Relaxed structures from a DFT study of (3-aminopropyl)triethoxysilane adsorbed on hydroxylated anatase TiO2(001), with 4.7 terminal OH per nm²

They can include metastable forms and reference structures, such as a clean host or a free molecule. Learned potentials proposed many of the starting structures, and made any amorphous part.

A slab (C9H35NO81SiTi36), relaxed in r2SCAN+rVV10 with the first 63 atoms held:
163
Lattice="11.3252 0 0 0 11.3252 0 0 0 36" pbc="T T F"
H 8.209 0.358 5
H 1.219 0.565 5.51
H 5.074 3.08 5.616
O 7.602 0.597 5.709
H 11.316 2.146 5.725
O 0.296 0.587 5.818
O 3.492 0.589 5.821
H 3.692 1.567 5.768
H 7.426 2.144 5.76
O 11.254 3.138 5.788
O 4.137 3.077 5.883
O 7.269 3.125 5.881
O 0.017 5.879 6.621
O 3.733 5.895 6.627
O 7.56 5.909 6.598
O 11.28 9.149 6.622
O 3.805 9.166 6.598
O 7.571 9.197 6.658
Ti 11.31 4.165 7.205
Ti 3.755 10.856 7.22
Ti 7.536 10.867 7.233
Ti 3.772 4.221 7.28
Ti 7.527 4.213 7.252
Ti 11.322 10.812 7.269
Ti -0.001 7.499 7.414
Ti 3.772 7.538 7.405
Ti 7.549 7.511 7.417
O 9.453 11.131 7.65
O 5.666 11.151 7.643
O 1.909 3.917 7.657
O 9.411 4.004 7.693
O 5.644 4.198 7.778
O 5.663 7.532 7.775
O 9.434 7.519 7.785
O 1.884 7.566 7.78
O 1.871 10.9 7.752
O 3.765 3.738 9.233
O 7.541 3.722 9.218
O 11.323 3.737 9.187
O 7.551 11.246 9.197
O 11.315 11.25 9.237
O 3.781 11.277 9.204
O 3.774 7.502 9.328
O 7.546 7.479 9.333
O 11.324 7.494 9.337
Ti 1.874 3.714 9.639
Ti 9.431 3.734 9.633
Ti 5.655 11.305 9.639
Ti 9.438 11.298 9.65
Ti 5.659 3.75 9.663
Ti 1.887 7.501 9.727
Ti 5.658 7.518 9.728
Ti 9.437 7.51 9.728
Ti 1.89 11.271 9.658
O 1.877 1.839 10.058
O 5.665 1.846 10.059
O 9.434 1.844 10.06
O 1.883 5.615 10.093
O 5.657 5.631 10.125
O 9.435 5.617 10.103
O 1.894 9.389 10.119
O 5.66 9.404 10.093
O 9.427 9.398 10.096
O 5.64 11.282 11.604
O 9.452 11.297 11.641
O 1.927 3.724 11.652
O 5.672 3.723 11.696
O 9.381 3.727 11.666
O 1.859 7.507 11.684
O 5.66 7.524 11.697
O 9.432 7.506 11.691
O 1.858 11.295 11.665
Ti 5.634 9.41 12.031
Ti 9.456 9.414 12.039
Ti 5.658 1.826 12.071
Ti 1.899 1.867 12.09
Ti 9.435 1.869 12.083
Ti 1.888 5.603 12.088
Ti 5.672 5.593 12.117
Ti 9.428 5.599 12.119
Ti 1.815 9.412 12.062
O 3.74 9.416 12.441
O 7.533 9.423 12.425
O 3.78 1.815 12.514
O 7.549 1.787 12.495
O 11.323 1.888 12.498
O 11.321 5.545 12.507
O 3.797 5.658 12.515
O 11.297 9.387 12.468
O 7.536 5.651 12.577
O 5.676 1.443 13.979
O 1.913 5.842 13.998
O 1.841 9.395 14.027
O 9.423 9.393 13.992
O 5.638 9.457 13.993
O 1.915 1.837 14.072
O 9.408 1.762 14.075
O 5.64 5.755 14.132
O 9.447 5.779 14.071
Ti 3.721 9.421 14.337
Ti 7.509 9.401 14.322
Ti 3.794 1.43 14.5
Ti 7.555 1.387 14.456
Ti 0.025 1.546 14.465
Ti 0.023 5.943 14.487
Ti 3.784 6.066 14.479
Ti 11.26 9.37 14.49
Ti 7.564 6.044 14.564
O 0.073 11.205 14.903
O 0.072 7.629 15.014
O 3.776 7.751 15.091
O 7.561 7.769 15.132
O 7.625 11.047 15.131
O 3.697 11.071 15.132
O 4.105 2.479 15.917
O 7.188 2.495 15.893
O 3.452 4.964 15.944
H 3.895 3.458 15.979
O 0.225 4.965 15.967
O 7.613 5.054 16.023
O 11.283 2.443 16.076
H 6.232 2.515 16.093
H 0.077 3.986 16.115
H 7.544 4.064 16.054
H 2.498 4.923 16.136
H 9.545 8.95 16.485
N 10.43 9.443 16.582
H 10.913 1.925 16.828
H 10.215 10.416 16.797
H 1.843 8.886 16.948
H 1.443 11.255 16.898
H 11.141 7.753 17.57
H 1.967 2.451 17.711
C 11.167 8.834 17.715
H 8.404 0.97 17.797
C 1.29 9.291 17.804
C 1.524 10.809 17.896
H 9.305 3.295 17.953
O 10.422 0.826 18.062
H 2.562 10.988 18.196
H 2.465 4.765 18.542
C 9.131 1.234 18.569
H 10.646 9.066 18.65
H 0.739 4.392 18.655
H 1.712 8.807 18.689
C 2.04 2.677 18.78
C 9.086 2.718 18.854
Si 0.429 0.486 19.004
C 1.727 4.131 19.038
H 3.059 2.436 19.098
H 8.085 2.998 19.187
H 8.91 0.644 19.464
O 1.136 1.851 19.533
H 9.804 2.994 19.628
H 1.757 4.341 20.109
O 11.252 10.999 20.322
C 11.047 0.227 21.624
H 10.194 0.916 21.598
H 0.602 0.807 21.916
H 9.903 9.861 22.302
H 0.313 9.745 22.624
C 10.788 10.427 22.596
H 10.628 10.824 23.6

A slab (C9H35NO81SiTi36), relaxed in r2SCAN+rVV10 with the first 63 atoms held:
163
Lattice="11.3252 0 0 0 11.3252 0 0 0 36" pbc="T T F"
H 8.209 0.358 5
H 1.219 0.565 5.51
H 5.074 3.08 5.616
O 7.602 0.597 5.709
H 11.316 2.146 5.725
O 0.296 0.587 5.818
O 3.492 0.589 5.821
H 3.692 1.567 5.768
H 7.426 2.144 5.76
O 11.254 3.138 5.788
O 4.137 3.077 5.883
O 7.269 3.125 5.881
O 0.017 5.879 6.621
O 3.733 5.895 6.627
O 7.56 5.909 6.598
O 11.28 9.149 6.622
O 3.805 9.166 6.598
O 7.571 9.197 6.658
Ti 11.31 4.165 7.205
Ti 3.755 10.856 7.22
Ti 7.536 10.867 7.233
Ti 3.772 4.221 7.28
Ti 7.527 4.213 7.252
Ti 11.322 10.812 7.269
Ti -0.001 7.499 7.414
Ti 3.772 7.538 7.405
Ti 7.549 7.511 7.417
O 9.453 11.131 7.65
O 5.666 11.151 7.643
O 1.909 3.917 7.657
O 9.411 4.004 7.693
O 5.644 4.198 7.778
O 5.663 7.532 7.775
O 9.434 7.519 7.785
O 1.884 7.566 7.78
O 1.871 10.9 7.752
O 3.765 3.738 9.233
O 7.541 3.722 9.218
O 11.323 3.737 9.187
O 7.551 11.246 9.197
O 11.315 11.25 9.237
O 3.781 11.277 9.204
O 3.774 7.502 9.328
O 7.546 7.479 9.333
O 11.324 7.494 9.337
Ti 1.874 3.714 9.639
Ti 9.431 3.734 9.633
Ti 5.655 11.305 9.639
Ti 9.438 11.298 9.65
Ti 5.659 3.75 9.663
Ti 1.887 7.501 9.727
Ti 5.658 7.518 9.728
Ti 9.437 7.51 9.728
Ti 1.89 11.271 9.658
O 1.877 1.839 10.058
O 5.665 1.846 10.059
O 9.434 1.844 10.06
O 1.883 5.615 10.093
O 5.657 5.631 10.125
O 9.435 5.617 10.103
O 1.894 9.389 10.119
O 5.66 9.404 10.093
O 9.427 9.398 10.096
O 5.649 11.286 11.605
O 9.428 11.298 11.648
O 1.883 3.724 11.674
O 5.645 3.724 11.687
O 9.466 3.731 11.658
O 1.883 7.512 11.671
O 5.679 7.517 11.703
O 9.392 7.506 11.695
O 1.88 11.286 11.654
Ti 1.86 9.411 12.037
Ti 5.681 9.409 12.039
Ti 5.658 1.827 12.072
Ti 1.89 1.857 12.097
Ti 9.457 1.878 12.081
Ti 1.884 5.612 12.092
Ti 5.678 5.586 12.119
Ti 9.436 5.6 12.119
Ti 9.359 9.417 12.053
O 3.758 9.403 12.432
O 11.29 9.367 12.426
O 0.008 1.806 12.522
O 3.77 1.83 12.519
O 7.563 1.859 12.477
O 0.007 5.622 12.532
O 3.784 5.64 12.527
O 7.518 9.439 12.482
O 7.547 5.576 12.56
O 5.675 1.452 13.964
O 1.903 5.995 14
O 1.857 9.404 14
O 9.399 9.394 14.003
O 5.643 9.475 13.993
O 1.902 1.682 14.074
O 9.448 1.883 14.077
O 5.637 5.736 14.123
O 9.47 5.74 14.075
Ti 3.725 9.408 14.328
Ti 11.257 9.37 14.315
Ti 7.58 1.52 14.434
Ti 3.8 1.399 14.489
Ti 0.005 1.45 14.51
Ti 0.016 6.035 14.514
Ti 3.784 6.078 14.472
Ti 7.474 9.437 14.506
Ti 7.58 5.981 14.553
O 7.621 7.685 15.029
O 11.288 11.092 15.028
O 7.765 11.2 15.007
O 11.293 7.742 15.125
O 3.836 7.766 15.12
O 3.765 11.039 15.166
O 4.063 2.466 15.898
O 7.096 2.57 15.88
O 3.421 4.947 15.897
O 0.267 4.959 15.912
H 3.844 3.444 15.954
O 0.051 2.379 16.089
H 6.135 2.576 16.05
H 0.138 3.985 16.076
H 7.487 4.103 16.13
H 2.469 4.93 16.108
O 7.602 5.089 16.081
H 5.7 10.197 16.346
N 6.462 9.55 16.543
H 9.469 10.23 16.566
H 6.049 8.627 16.659
H 1.67 9.807 16.723
H 0.18 1.802 16.88
H 10.42 9.01 17.397
H 2.367 0.747 17.528
H 9.299 3.301 17.516
C 9.659 9.784 17.546
H 8.238 8.145 17.697
H 7.367 11.031 17.705
H 3.046 9.718 17.823
C 1.984 9.965 17.755
C 7.118 9.973 17.805
O 0.408 0.514 18.023
C 8.37 9.152 18.107
C 1.774 0.082 18.16
H 1.436 9.28 18.404
H 7.851 3.161 18.516
C 8.928 3.323 18.54
H 6.396 9.881 18.624
Si 10.395 11.085 18.638
O 9.318 0.963 18.848
H 9.124 4.315 18.952
H 2.082 0.237 19.199
H 8.461 9.028 19.19
C 9.61 2.267 19.373
H 10.694 2.43 19.378
O 10.811 10.328 20.028
H 9.26 2.299 20.41
H 0.069 0.714 21.062
C 11.068 11.009 21.254
H 9.01 0.185 21.642
H 0.572 10.491 21.744
C 9.838 10.999 22.136
H 9.532 9.972 22.343
H 10.04 0.174 23.085

A slab (C9H35NO81SiTi36), relaxed in r2SCAN+rVV10 with the first 63 atoms held:
163
Lattice="11.3252 0 0 0 11.3252 0 0 0 36" pbc="T T F"
H 8.209 0.358 5
H 1.219 0.565 5.51
H 5.074 3.08 5.616
O 7.602 0.597 5.709
H 11.316 2.146 5.725
O 0.296 0.587 5.818
O 3.492 0.589 5.821
H 3.692 1.567 5.768
H 7.426 2.144 5.76
O 11.254 3.138 5.788
O 4.137 3.077 5.883
O 7.269 3.125 5.881
O 0.017 5.879 6.621
O 3.733 5.895 6.627
O 7.56 5.909 6.598
O 11.28 9.149 6.622
O 3.805 9.166 6.598
O 7.571 9.197 6.658
Ti 11.31 4.165 7.205
Ti 3.755 10.856 7.22
Ti 7.536 10.867 7.233
Ti 3.772 4.221 7.28
Ti 7.527 4.213 7.252
Ti 11.322 10.812 7.269
Ti -0.001 7.499 7.414
Ti 3.772 7.538 7.405
Ti 7.549 7.511 7.417
O 9.453 11.131 7.65
O 5.666 11.151 7.643
O 1.909 3.917 7.657
O 9.411 4.004 7.693
O 5.644 4.198 7.778
O 5.663 7.532 7.775
O 9.434 7.519 7.785
O 1.884 7.566 7.78
O 1.871 10.9 7.752
O 3.765 3.738 9.233
O 7.541 3.722 9.218
O 11.323 3.737 9.187
O 7.551 11.246 9.197
O 11.315 11.25 9.237
O 3.781 11.277 9.204
O 3.774 7.502 9.328
O 7.546 7.479 9.333
O 11.324 7.494 9.337
Ti 1.874 3.714 9.639
Ti 9.431 3.734 9.633
Ti 5.655 11.305 9.639
Ti 9.438 11.298 9.65
Ti 5.659 3.75 9.663
Ti 1.887 7.501 9.727
Ti 5.658 7.518 9.728
Ti 9.437 7.51 9.728
Ti 1.89 11.271 9.658
O 1.877 1.839 10.058
O 5.665 1.846 10.059
O 9.434 1.844 10.06
O 1.883 5.615 10.093
O 5.657 5.631 10.125
O 9.435 5.617 10.103
O 1.894 9.389 10.119
O 5.66 9.404 10.093
O 9.427 9.398 10.096
O 5.647 11.282 11.598
O 9.467 11.296 11.646
O 1.893 3.725 11.663
O 5.657 3.721 11.698
O 9.383 3.724 11.66
O 1.888 7.511 11.664
O 5.658 7.521 11.699
O 9.446 7.502 11.698
O 1.864 11.298 11.666
Ti 1.861 9.417 12.047
Ti 5.683 9.408 12.029
Ti 5.636 1.821 12.071
Ti 1.861 1.869 12.103
Ti 9.426 1.866 12.088
Ti 1.879 5.619 12.082
Ti 5.661 5.589 12.12
Ti 9.41 5.59 12.115
Ti 9.501 9.411 12.056
O 3.786 9.422 12.431
O 7.574 9.417 12.429
O 3.746 1.832 12.53
O 7.53 1.797 12.488
O 11.304 1.872 12.528
O 3.772 5.623 12.528
O 11.312 5.552 12.507
O 0.021 9.367 12.479
O 7.522 5.648 12.564
O 5.644 1.38 13.956
O 1.882 6.061 13.968
O 1.899 9.365 13.991
O 9.471 9.412 14.004
O 5.685 9.47 13.994
O 1.87 1.778 14.11
O 9.382 1.806 14.076
O 9.426 5.69 14.074
O 5.618 5.789 14.121
Ti 3.817 9.428 14.328
Ti 7.602 9.407 14.33
Ti 7.531 1.411 14.442
Ti 3.768 1.417 14.494
Ti 11.297 1.522 14.521
Ti 11.312 5.957 14.463
Ti 3.751 6.101 14.47
Ti 0.059 9.352 14.499
Ti 7.543 6.041 14.561
O 11.221 11.17 14.944
O 11.151 7.629 15.06
O 3.787 7.787 15.139
O 7.567 7.759 15.107
O 7.634 11.074 15.11
O 3.678 11.054 15.157
O 7.072 2.547 15.82
O 0.369 4.875 15.84
O 4.125 2.506 15.869
H 3.853 3.469 15.937
O 3.345 4.95 15.855
H 6.105 2.575 15.982
H 0.132 3.922 16.048
H 7.454 4.083 16.04
H 2.379 4.881 16.011
O 7.549 5.075 16.037
O 11.166 2.398 16.138
H 1.801 8.633 16.293
N 1.111 9.354 16.495
H 1.618 10.235 16.564
H 9.654 10.649 16.694
H 10.488 2.167 16.813
H 6.153 0.283 16.855
H 4.905 9.465 17.216
H 9.689 4.418 17.394
H 6.645 9.213 17.372
H 11.179 8.147 17.641
C 0.478 9.031 17.793
H 9.037 9.436 17.809
C 5.783 9.719 17.815
C 9.595 10.379 17.752
C 5.974 11.219 17.856
O 9.186 1.815 18.065
H 5.078 0.383 18.248
H 7.691 3.23 18.259
H 0.247 11.11 18.272
C 10.99 10.184 18.36
C 9.621 4.169 18.452
H 1.264 8.761 18.507
O 7.043 0.251 18.726
Si 8.658 0.373 18.675
C 8.675 3.02 18.686
H 10.619 3.936 18.831
H 5.633 9.319 18.82
H 9.25 5.055 18.97
H 10.884 10.01 19.433
H 8.555 2.833 19.758
O 9.094 0.376 20.253
H 7.955 9.225 20.383
H 7.303 0.148 21.257
C 8.395 9.618 21.303
C 8.341 11.132 21.319
H 9.426 9.265 21.374
H 7.835 9.207 22.145
H 8.772 0.194 22.245

A slab (C9H35NO81SiTi36), relaxed in r2SCAN+rVV10 with the first 63 atoms held:
163
Lattice="11.3252 0 0 0 11.3252 0 0 0 36" pbc="T T F"
H 8.209 0.358 5
H 1.219 0.565 5.51
H 5.074 3.08 5.616
O 7.602 0.597 5.709
H 11.316 2.146 5.725
O 0.296 0.587 5.818
O 3.492 0.589 5.821
H 3.692 1.567 5.768
H 7.426 2.144 5.76
O 11.254 3.138 5.788
O 4.137 3.077 5.883
O 7.269 3.125 5.881
O 0.017 5.879 6.621
O 3.733 5.895 6.627
O 7.56 5.909 6.598
O 11.28 9.149 6.622
O 3.805 9.166 6.598
O 7.571 9.197 6.658
Ti 11.31 4.165 7.205
Ti 3.755 10.856 7.22
Ti 7.536 10.867 7.233
Ti 3.772 4.221 7.28
Ti 7.527 4.213 7.252
Ti 11.322 10.812 7.269
Ti -0.001 7.499 7.414
Ti 3.772 7.538 7.405
Ti 7.549 7.511 7.417
O 9.453 11.131 7.65
O 5.666 11.151 7.643
O 1.909 3.917 7.657
O 9.411 4.004 7.693
O 5.644 4.198 7.778
O 5.663 7.532 7.775
O 9.434 7.519 7.785
O 1.884 7.566 7.78
O 1.871 10.9 7.752
O 3.765 3.738 9.233
O 7.541 3.722 9.218
O 11.323 3.737 9.187
O 7.551 11.246 9.197
O 11.315 11.25 9.237
O 3.781 11.277 9.204
O 3.774 7.502 9.328
O 7.546 7.479 9.333
O 11.324 7.494 9.337
Ti 1.874 3.714 9.639
Ti 9.431 3.734 9.633
Ti 5.655 11.305 9.639
Ti 9.438 11.298 9.65
Ti 5.659 3.75 9.663
Ti 1.887 7.501 9.727
Ti 5.658 7.518 9.728
Ti 9.437 7.51 9.728
Ti 1.89 11.271 9.658
O 1.877 1.839 10.058
O 5.665 1.846 10.059
O 9.434 1.844 10.06
O 1.883 5.615 10.093
O 5.657 5.631 10.125
O 9.435 5.617 10.103
O 1.894 9.389 10.119
O 5.66 9.404 10.093
O 9.427 9.398 10.096
O 5.667 11.302 11.633
O 9.42 11.281 11.608
O 1.886 3.718 11.669
O 5.64 3.725 11.693
O 9.446 3.718 11.686
O 1.889 7.504 11.687
O 5.668 7.527 11.684
O 9.427 7.511 11.683
O 1.887 11.291 11.652
Ti 1.883 9.407 12.037
Ti 5.673 9.422 12.031
Ti 9.427 9.405 12.031
Ti 9.426 1.838 12.074
Ti 1.883 1.853 12.099
Ti 5.657 1.857 12.113
Ti 1.882 5.595 12.107
Ti 5.674 5.609 12.119
Ti 9.43 5.59 12.119
O 3.777 9.425 12.425
O 7.549 9.409 12.445
O 11.319 9.4 12.431
O 7.542 1.847 12.533
O 11.323 1.815 12.509
O 3.772 5.61 12.54
O 7.546 5.574 12.547
O 3.762 1.819 12.566
O 0.004 5.599 12.553
O 9.442 1.404 13.967
O 5.646 5.982 14.048
O 9.444 5.955 14.041
O 1.89 9.422 13.984
O 5.659 9.44 13.987
O 9.436 9.441 13.991
O 5.671 1.646 14.077
O 1.847 1.687 14.088
O 1.899 5.907 14.052
Ti 3.776 9.455 14.334
Ti 7.551 9.422 14.38
Ti 11.321 9.406 14.352
Ti 7.562 1.398 14.504
Ti 11.312 1.379 14.468
Ti 3.768 1.452 14.541
Ti 3.769 6.136 14.48
Ti 7.553 6.109 14.535
Ti 11.324 6.096 14.52
O 3.77 7.802 15.139
O 0.017 7.792 15.171
O 7.543 7.82 15.218
O 0.038 11.048 15.154
O 3.759 11.076 15.156
O 7.52 11.052 15.198
H 7.724 3.529 15.832
O 7.861 2.521 15.863
O 10.907 2.519 15.873
H 11.245 4.051 15.945
O 0.008 5.047 15.945
O 7.542 5.024 15.879
O 3.748 2.5 15.967
H 9.942 2.53 16.029
H 3.735 3.497 15.997
O 3.787 5.074 15.982
H 4.172 5.467 16.791
H 5.769 8.053 16.999
H 7.448 5.254 17.249
H 5.749 3.627 17.255
H 3.366 7.681 17.666
H 5.075 9.448 17.828
H 1.527 5.9 17.978
C 5.373 8.404 17.954
H 1.739 4.155 18.078
H 6.073 2.19 18.153
C 5.888 3.259 18.274
H 10.7 4.793 18.384
N 7.313 5.292 18.37
O 4.566 6.169 18.393
C 4.187 7.575 18.377
H 3.791 2.972 18.524
H 8.031 3.345 18.496
H 6.465 5.843 18.546
C 1.467 5.044 18.656
H 6.168 8.37 18.704
C 7.152 3.885 18.85
H 8.114 5.75 18.793
C 4.599 3.448 19.091
C 0.072 4.906 19.216
H 3.834 7.856 19.373
Si 4.007 5.142 19.569
O 2.395 5.234 19.745
H 11.131 5.795 19.793
H 7.148 3.882 19.943
H 0 4.033 19.867
H 4.673 2.881 20.028
O 4.664 5.68 20.964
H 3.048 6.236 22.125
H 3.162 3.755 22.217
C 4.015 5.736 22.234
C 3.83 4.358 22.834
H 4.788 3.843 22.921
H 4.647 6.354 22.875
H 3.39 4.436 23.83

A slab (C9H35NO81SiTi36), relaxed in r2SCAN+rVV10 with the first 63 atoms held:
163
Lattice="11.3252 0 0 0 11.3252 0 0 0 36" pbc="T T F"
H 8.209 0.358 5
H 1.219 0.565 5.51
H 5.074 3.08 5.616
O 7.602 0.597 5.709
H 11.316 2.146 5.725
O 0.296 0.587 5.818
O 3.492 0.589 5.821
H 3.692 1.567 5.768
H 7.426 2.144 5.76
O 11.254 3.138 5.788
O 4.137 3.077 5.883
O 7.269 3.125 5.881
O 0.017 5.879 6.621
O 3.733 5.895 6.627
O 7.56 5.909 6.598
O 11.28 9.149 6.622
O 3.805 9.166 6.598
O 7.571 9.197 6.658
Ti 11.31 4.165 7.205
Ti 3.755 10.856 7.22
Ti 7.536 10.867 7.233
Ti 3.772 4.221 7.28
Ti 7.527 4.213 7.252
Ti 11.322 10.812 7.269
Ti -0.001 7.499 7.414
Ti 3.772 7.538 7.405
Ti 7.549 7.511 7.417
O 9.453 11.131 7.65
O 5.666 11.151 7.643
O 1.909 3.917 7.657
O 9.411 4.004 7.693
O 5.644 4.198 7.778
O 5.663 7.532 7.775
O 9.434 7.519 7.785
O 1.884 7.566 7.78
O 1.871 10.9 7.752
O 3.765 3.738 9.233
O 7.541 3.722 9.218
O 11.323 3.737 9.187
O 7.551 11.246 9.197
O 11.315 11.25 9.237
O 3.781 11.277 9.204
O 3.774 7.502 9.328
O 7.546 7.479 9.333
O 11.324 7.494 9.337
Ti 1.874 3.714 9.639
Ti 9.431 3.734 9.633
Ti 5.655 11.305 9.639
Ti 9.438 11.298 9.65
Ti 5.659 3.75 9.663
Ti 1.887 7.501 9.727
Ti 5.658 7.518 9.728
Ti 9.437 7.51 9.728
Ti 1.89 11.271 9.658
O 1.877 1.839 10.058
O 5.665 1.846 10.059
O 9.434 1.844 10.06
O 1.883 5.615 10.093
O 5.657 5.631 10.125
O 9.435 5.617 10.103
O 1.894 9.389 10.119
O 5.66 9.404 10.093
O 9.427 9.398 10.096
O 5.637 11.282 11.598
O 9.444 11.299 11.638
O 1.883 3.726 11.671
O 5.669 3.726 11.691
O 9.411 3.73 11.68
O 1.861 7.51 11.68
O 5.663 7.518 11.699
O 9.44 7.512 11.687
O 1.881 11.293 11.652
Ti 1.864 9.411 12.047
Ti 5.652 9.41 12.031
Ti 9.445 9.417 12.032
Ti 5.643 1.827 12.064
Ti 1.874 1.852 12.11
Ti 9.45 1.866 12.101
Ti 1.87 5.602 12.098
Ti 5.661 5.588 12.116
Ti 9.438 5.601 12.122
O 3.763 9.419 12.432
O 7.546 9.434 12.424
O 7.543 1.808 12.494
O 3.773 1.861 12.52
O 11.313 1.867 12.54
O 3.778 5.644 12.525
O 11.316 5.601 12.541
O 11.316 9.44 12.453
O 7.536 5.638 12.569
O 5.663 1.36 13.948
O 1.893 5.931 14.017
O 1.877 9.383 14
O 5.658 9.427 13.98
O 9.428 9.364 13.983
O 1.915 1.608 14.058
O 9.383 1.66 14.091
O 5.635 5.716 14.126
O 9.44 5.848 14.077
Ti 3.762 9.396 14.344
Ti 7.547 9.378 14.335
Ti 7.528 1.335 14.423
Ti 11.306 9.414 14.397
Ti 3.788 1.371 14.49
Ti 7.55 6.033 14.538
Ti 0.009 6.066 14.528
Ti 3.773 6.055 14.484
Ti 0.009 1.435 14.553
O 3.805 7.732 15.108
O 7.504 7.729 15.112
O 7.588 11.019 15.132
O 0.004 7.749 15.156
O 3.746 11.016 15.165
O 11.309 11.034 15.188
O 0.013 2.5 15.885
O 4.135 2.459 15.869
O 7.103 2.46 15.873
H 3.885 3.427 15.949
H 0.172 3.993 15.908
H 7.345 4.065 15.94
O 3.454 4.933 15.932
O 0.169 5.011 15.956
O 7.615 5.015 16.016
H 6.139 2.431 16.057
H 2.521 4.929 16.201
H 9.436 7.418 16.773
H 10.171 2.747 16.924
H 1.656 8.733 16.95
H 8.48 2.71 17.015
H 1.858 10.471 17.25
H 9.283 4.084 17.396
H 10.853 0.665 17.456
N 9.325 3.067 17.491
H 4.043 9.301 17.471
O 9.864 9.236 17.592
H 7.337 8.407 17.715
C 1.911 9.478 17.714
C 9.418 7.88 17.759
C 8.024 7.84 18.345
C 3.295 9.222 18.262
H 8.514 0.694 18.415
H 7.662 6.81 18.384
H 10.129 7.326 18.388
C 10.672 0.457 18.514
H 3.358 8.221 18.691
O 0.969 9.384 18.786
Si 10.762 9.947 18.764
C 9.349 2.61 18.907
C 9.36 1.09 18.988
H 3.538 9.952 19.036
H 0.187 0.901 19.062
H 8.006 8.267 19.349
H 8.466 3.025 19.396
H 10.238 3.034 19.375
H 9.174 0.819 20.03
O 10.171 9.622 20.253
H 0.162 8.123 20.807
H 9.763 7.72 20.921
C 10.503 8.515 21.084
C 10.49 8.953 22.531
H 11.241 9.725 22.701
H 9.512 9.357 22.799
H 10.707 8.108 23.186

A slab (C9H35NO81SiTi36), relaxed in r2SCAN+rVV10 with the first 63 atoms held:
163
Lattice="11.3252 0 0 0 11.3252 0 0 0 36" pbc="T T F"
H 8.209 0.358 5
H 1.219 0.565 5.51
H 5.074 3.08 5.616
O 7.602 0.597 5.709
H 11.316 2.146 5.725
O 0.296 0.587 5.818
O 3.492 0.589 5.821
H 3.692 1.567 5.768
H 7.426 2.144 5.76
O 11.254 3.138 5.788
O 4.137 3.077 5.883
O 7.269 3.125 5.881
O 0.017 5.879 6.621
O 3.733 5.895 6.627
O 7.56 5.909 6.598
O 11.28 9.149 6.622
O 3.805 9.166 6.598
O 7.571 9.197 6.658
Ti 11.31 4.165 7.205
Ti 3.755 10.856 7.22
Ti 7.536 10.867 7.233
Ti 3.772 4.221 7.28
Ti 7.527 4.213 7.252
Ti 11.322 10.812 7.269
Ti -0.001 7.499 7.414
Ti 3.772 7.538 7.405
Ti 7.549 7.511 7.417
O 9.453 11.131 7.65
O 5.666 11.151 7.643
O 1.909 3.917 7.657
O 9.411 4.004 7.693
O 5.644 4.198 7.778
O 5.663 7.532 7.775
O 9.434 7.519 7.785
O 1.884 7.566 7.78
O 1.871 10.9 7.752
O 3.765 3.738 9.233
O 7.541 3.722 9.218
O 11.323 3.737 9.187
O 7.551 11.246 9.197
O 11.315 11.25 9.237
O 3.781 11.277 9.204
O 3.774 7.502 9.328
O 7.546 7.479 9.333
O 11.324 7.494 9.337
Ti 1.874 3.714 9.639
Ti 9.431 3.734 9.633
Ti 5.655 11.305 9.639
Ti 9.438 11.298 9.65
Ti 5.659 3.75 9.663
Ti 1.887 7.501 9.727
Ti 5.658 7.518 9.728
Ti 9.437 7.51 9.728
Ti 1.89 11.271 9.658
O 1.877 1.839 10.058
O 5.665 1.846 10.059
O 9.434 1.844 10.06
O 1.883 5.615 10.093
O 5.657 5.631 10.125
O 9.435 5.617 10.103
O 1.894 9.389 10.119
O 5.66 9.404 10.093
O 9.427 9.398 10.096
O 5.658 11.297 11.63
O 9.417 11.281 11.611
O 1.881 3.728 11.669
O 5.647 3.73 11.691
O 9.435 3.725 11.683
O 1.87 7.514 11.663
O 5.665 7.516 11.696
O 9.43 7.504 11.691
O 1.899 11.293 11.66
Ti 1.884 9.417 12.04
Ti 5.666 9.416 12.034
Ti 9.424 9.404 12.031
Ti 5.681 1.846 12.113
Ti 9.412 1.838 12.076
Ti 1.883 1.868 12.095
Ti 1.869 5.62 12.086
Ti 5.661 5.595 12.124
Ti 9.428 5.585 12.128
O 3.773 9.399 12.438
O 7.544 9.415 12.433
O 11.32 9.415 12.428
O 0.003 1.818 12.507
O 3.762 1.837 12.549
O 7.547 1.873 12.508
O 3.767 5.629 12.524
O 11.314 5.598 12.543
O 7.537 5.621 12.589
O 9.449 1.408 13.965
O 1.882 6.078 13.971
O 1.887 9.363 13.993
O 5.655 9.415 13.986
O 9.434 9.386 13.982
O 5.669 1.578 14.055
O 1.857 1.737 14.101
O 5.613 5.777 14.121
O 9.452 5.814 14.096
Ti 11.316 9.386 14.345
Ti 3.776 9.405 14.351
Ti 7.546 9.367 14.369
Ti 3.777 1.439 14.497
Ti 7.58 1.355 14.531
Ti 11.314 1.386 14.458
Ti 0.007 6.08 14.514
Ti 3.752 6.092 14.468
Ti 7.544 6.016 14.569
O 3.811 7.756 15.142
O 0.04 11.041 15.12
O 3.738 11.082 15.084
O 7.519 7.722 15.172
O 11.296 7.767 15.17
O 7.548 10.963 15.194
O 7.774 2.4 15.88
O 10.916 2.53 15.862
H 7.687 3.934 15.918
H 0.075 4.029 15.95
O 0.349 4.99 15.894
O 3.306 4.952 15.869
O 3.853 2.466 15.996
H 3.638 3.449 15.955
O 7.557 4.935 15.965
H 2.338 4.96 16.034
H 9.961 2.557 16.057
H 1.787 9.537 16.736
H 5.584 11.308 17.022
H 5.051 2.447 17.13
H 6.719 2.434 17.174
H 2.002 0.649 17.266
H 5.227 5.47 17.497
H 7.238 0.191 17.554
H 5.958 7.056 17.58
H 3.478 7.219 17.744
C 2.08 9.88 17.733
N 5.868 2.459 17.799
O 3.509 9.848 17.78
C 6.217 0.047 17.912
H 0.479 11.313 17.875
C 1.565 11.279 17.985
H 6.563 9.268 18.079
C 5.389 6.324 18.156
H 5.854 3.345 18.298
H 1.659 9.164 18.451
C 4.057 6.881 18.609
C 5.812 1.273 18.707
C 6.115 10.057 18.692
H 1.83 0.285 18.991
H 5.997 6.019 19.012
H 4.796 1.195 19.099
H 3.472 6.115 19.126
Si 4.387 9.529 19.119
H 6.491 1.449 19.543
O 4.223 7.958 19.539
H 6.716 10.097 19.607
O 3.913 10.392 20.424
H 2.202 9.284 20.846
C 2.867 10.014 21.321
H 2.28 10.913 21.53
H 4.008 8.532 22.377
C 3.445 9.44 22.595
H 4.113 10.162 23.067
H 2.646 9.195 23.299
